Relaxed crystal structures

LaRhTeO6 (P-31c), relaxed in HSE06:
{"group": "P-31c", "cell": {"a": 5.213, "c": 10.392}, "sites": [["La", "2b", 0, 0, 0], ["Rh", "2c", "1/3", "2/3", 0.25], ["Te", "2d", "2/3", "1/3", 0.25], ["O", "12i", 0.0144, 0.3727, 0.6465]]}

BaGeTeO6 (P-6c2), relaxed in HSE06:
{"group": "P-6c2", "cell": {"a": 5.1, "c": 11.658}, "sites": [["Ba", "2b", 0, 0, 0.25], ["Ge", "2c", "1/3", "2/3", 0], ["Te", "2e", "2/3", "1/3", 0], ["O", "12l", 0.0029, 0.388, 0.0924]]}

BaGeTeO6 (P312), relaxed in HSE06:
{"group": "P312", "cell": {"a": 5.101, "c": 5.839}, "sites": [["Ba", "1a", 0, 0, 0], ["Ge", "1d", "1/3", "2/3", 0.5], ["Te", "1f", "2/3", "1/3", 0.5], ["O", "6l", 0.0029, 0.3881, 0.6845]]}

MgGeTeO6 (P-31c), relaxed in HSE06:
{"group": "P-31c", "cell": {"a": 4.959, "c": 9.134}, "sites": [["Mg", "2b", 0, 0, 0], ["Ge", "2c", "1/3", "2/3", 0.25], ["Te", "2d", "2/3", "1/3", 0.25], ["O", "12i", 0.0035, 0.3593, 0.1365]]}

CsAsTeO6 (P312), relaxed in HSE06:
{"group": "P312", "cell": {"a": 5.017, "c": 6.9}, "sites": [["Cs", "1a", 0, 0, 0], ["As", "1d", "1/3", "2/3", 0.5], ["Te", "1f", "2/3", "1/3", 0.5], ["O", "6l", 0.0128, 0.3913, 0.6534]]}

CsAsTeO6 (Imma), relaxed in HSE06:
{"group": "Imma", "cell": {"a": 7.123, "b": 6.799, "c": 9.839}, "sites": [["Cs", "4e", 0, 0.25, 0.6339], ["As", "4a", 0, 0, 0], ["Te", "4c", 0.25, 0.25, 0.25], ["O", "4e", 0, 0.25, 0.939], ["O", "4e", 0, 0.25, 0.3278], ["O", "16j", 0.1869, 0.0462, 0.1256]]}

CsSbTeO6 (Imma), relaxed in HSE06:
{"group": "Imma", "cell": {"a": 7.2, "b": 7.238, "c": 10.228}, "sites": [["Cs", "4e", 0, 0.25, 0.624], ["Sb", "4c", 0.25, 0.25, 0.25], ["Te", "4a", 0, 0, 0], ["O", "4e", 0, 0.25, 0.3217], ["O", "4e", 0, 0.25, 0.9328], ["O", "16j", 0.1909, 0.0515, 0.1228]]}

CsSbTeO6 (P312), relaxed in HSE06:
{"group": "P312", "cell": {"a": 5.251, "c": 6.861}, "sites": [["Cs", "1a", 0, 0, 0], ["Sb", "1d", "1/3", "2/3", 0.5], ["Te", "1f", "2/3", "1/3", 0.5], ["O", "6l", 0.9913, 0.3828, 0.6598]]}
